Relaxed surfaces of Na4YSb3Se8 (R-3m)

Miller indices refer to the conventional cell with roughly a = 8.2 Å, c = 21.0 Å. A slab's termination, or an adsorbate's site, needn't be the most stable one. Unless it was free, the lattice is the bulk crystal's, which may come from another functional.

A (01-12) slab (8 Na, 6 Sb, 16 Se and 2 Y atoms), relaxed in r2SCAN with the first 16 atoms held:
32
Lattice="8.2737 0 0 0 8.4497 0 0 0 24.3151" pbc="T T F"
Se 0 4.23 10.617
Se 4.137 4.212 10.592
Se 4.137 0.169 10.729
Sb 2.068 2.199 10.673
Sb 6.205 2.199 10.673
Na 2.068 6.424 10.673
Na 6.205 6.424 10.673
Se 0 0.187 10.755
Y 0 0.174 13.628
Sb 4.137 0.174 13.628
Se 2.059 2.178 13.56
Se 6.215 2.178 13.56
Na 0 4.399 13.628
Na 4.137 4.399 13.628
Se 2.059 6.62 13.696
Se 6.215 6.62 13.696
Se 2.056 6.201 7.689
Se 6.218 6.201 7.689
Na 0 0.027 7.776
Na 4.137 0.013 7.803
Se 2.127 2.231 7.845
Se 6.147 2.231 7.845
Y 4.137 4.241 7.89
Sb 0 4.425 7.897
Se 0 0.15 16.42
Se 4.137 0.184 16.371
Sb 2.064 6.485 16.385
Sb 6.209 6.485 16.385
Na 2.067 2.346 16.511
Na 6.207 2.346 16.511
Se 0 4.599 16.481
Se 4.137 4.596 16.519

A (01-12) slab (8 Na, 6 Sb, 16 Se and 2 Y atoms), relaxed in r2SCAN:
32
Lattice="8.2737 0 0 0 8.4497 0 0 0 27.1207" pbc="T T F"
Se 8.104 0.182 7.628
Se 4.097 0.321 7.737
Sb 6.18 1.843 7.781
Na 6.039 6.715 7.826
Se 6.34 2.376 10.346
Y 0.048 0.23 10.482
Sb 3.885 0.287 10.511
Se 2.154 6.73 10.516
Se 2.086 2.228 10.563
Na 0.135 4.47 10.679
Se 6.346 6.553 10.686
Na 4.132 4.447 10.834
Se 8.23 0.179 13.372
Sb 6.414 6.543 13.436
Na 2.066 2.386 13.504
Se 4.073 0.204 13.552
Na 6.202 2.361 13.616
Se 8.21 4.543 13.569
Se 4.094 4.568 13.749
Sb 2.278 6.654 13.685
Na 8.269 0.301 16.287
Na 4.272 0.277 16.442
Se 2.209 6.644 16.435
Se 6.223 2.519 16.557
Y 4.185 4.518 16.639
Sb 8.022 4.46 16.61
Se 6.291 6.467 16.605
Se 2.204 2.371 16.774
Sb 2.043 2.904 19.34
Na 1.902 6.482 19.294
Se 8.234 4.426 19.384
Se 3.967 4.565 19.493

A (10-14) slab (12 Na, 9 Sb, 24 Se and 3 Y atoms), relaxed in r2SCAN:
48
Lattice="8.2737 0 0 0 11.8258 0 0 0 27.969" pbc="T T F"
Se 6.252 5.976 7.648
Se 2.062 6.005 7.694
Na 2.036 8.767 7.686
Sb 6.21 3.443 8.011
Sb 3.882 6.122 9.509
Se 4.187 3.204 9.616
Se 8.174 3.199 9.671
Y 0.018 6.108 9.676
Se 0.058 9.05 9.727
Se 4.043 9.111 9.669
Na 4.197 0.247 9.983
Na 8.26 0.227 10.074
Sb 2.112 9.085 11.572
Se 2.092 6.142 11.66
Se 6.331 6.226 11.812
Se 2.133 0.146 11.922
Na 2.097 3.171 11.948
Na 6.163 3.202 11.901
Se 6.215 0.202 12.041
Sb 6.253 8.876 11.996
Se 4.181 9.061 13.83
Se 8.204 9.05 13.872
Y 4.141 0.124 13.984
Sb 8.141 0.124 13.984
Na 0.037 6.037 13.984
Na 4.198 6.037 13.984
Se 4.181 3.013 14.139
Se 8.204 3.025 14.097
Se 6.215 0.047 15.928
Se 2.133 0.103 16.047
Sb 6.253 3.199 15.973
Na 2.097 8.904 16.021
Na 6.163 8.873 16.068
Se 6.331 5.849 16.157
Se 2.092 5.932 16.309
Sb 2.112 2.989 16.397
Na 8.26 0.022 17.895
Na 4.197 0.002 17.986
Se 0.058 3.024 18.242
Se 4.043 2.964 18.3
Y 0.018 5.967 18.292
Se 8.174 8.876 18.298
Se 4.187 8.871 18.353
Sb 3.882 5.953 18.46
Sb 6.21 8.632 19.958
Na 2.036 3.308 20.283
Se 2.062 6.069 20.275
Se 6.252 6.099 20.321

A (10-11) slab (8 Na, 6 Sb, 16 Se and 2 Y atoms), relaxed in r2SCAN with the first 12 atoms held:
32
Lattice="8.2737 0 0 -4.1368 7.3677 0 0 0 28.8566" pbc="T T F"
Se 2.078 1.381 12.687
Se 6.196 1.381 12.687
Se 4.137 4.82 12.765
Se 0 4.851 12.766
Na 0 0 14.428
Na 4.137 0 14.428
Sb -2.068 3.684 14.428
Sb 2.068 3.684 14.428
Se 0 2.548 16.092
Se 4.137 2.516 16.091
Se -2.059 5.987 16.17
Se 2.059 5.987 16.17
Sb 6.334 1.244 8.111
Na 0.128 5.019 8.099
Se 6.18 3.611 9.228
Se 0.051 0.226 9.3
Se 4.259 0.234 9.266
Se 2.128 3.701 9.495
Sb 0.255 2.568 10.992
Y 4.169 2.525 11.054
Na -2.082 6.191 11.131
Na 2.145 6.23 11.051
Na 2.072 1.149 17.8
Na 6.248 1.102 17.843
Sb 4.397 4.722 17.826
Y 0.034 4.864 17.828
Se -2.039 3.634 19.335
Se 0.079 7.149 19.546
Se 2.04 3.724 19.61
Se 4.123 7.107 19.692
Sb 2.036 6.08 20.764
Na -0.118 2.318 20.871

A (11-20) slab (12 Na, 9 Sb, 24 Se and 3 Y atoms), relaxed in r2SCAN with the first 24 atoms held:
48
Lattice="8.4497 0 0 0.3483 11.8207 0 0 0 27.7105" pbc="T T F"
Na 0 0 11.787
Y 4.225 0 11.787
Se 4.212 2.874 11.787
Se 0.169 3.011 11.787
Sb 0.174 5.91 11.787
Na 4.399 5.91 11.787
Se 8.629 8.81 11.787
Se 4.586 8.947 11.787
Se 2.221 0.068 13.846
Se 6.577 11.753 13.846
Sb 2.199 2.955 13.855
Na 6.424 2.955 13.855
Se 2.178 5.842 13.865
Se 6.62 5.978 13.865
Na 2.374 8.866 13.855
Sb 6.598 8.866 13.855
Na 0 0 15.924
Sb 4.225 0 15.924
Se 4.23 2.899 15.924
Se 0.187 3.037 15.924
Y 0.174 5.91 15.924
Na 4.399 5.91 15.924
Se 8.611 8.784 15.924
Se 4.568 8.922 15.924
Se 0.184 3.108 7.667
Se 8.614 8.713 7.667
Na 0 0 7.828
Y 0.174 5.91 8.061
Sb 1.948 2.778 9.745
Na 6.435 2.931 9.702
Na 2.363 8.89 9.702
Sb 6.85 9.043 9.745
Se 2.144 0.129 9.762
Se 2.184 5.914 9.808
Se 6.614 5.906 9.808
Se 6.654 11.692 9.762
Se 2.144 0.09 17.962
Sb 1.905 2.697 18.016
Na 6.384 2.923 17.971
Se 2.119 5.939 18.037
Se 6.679 5.882 18.037
Na 2.414 8.898 17.971
Sb 6.892 9.124 18.016
Se 6.654 11.73 17.962
Sb 0.174 5.91 19.725
Na 0 0 19.933
Se 0.107 2.958 19.907
Se 8.691 8.863 19.907
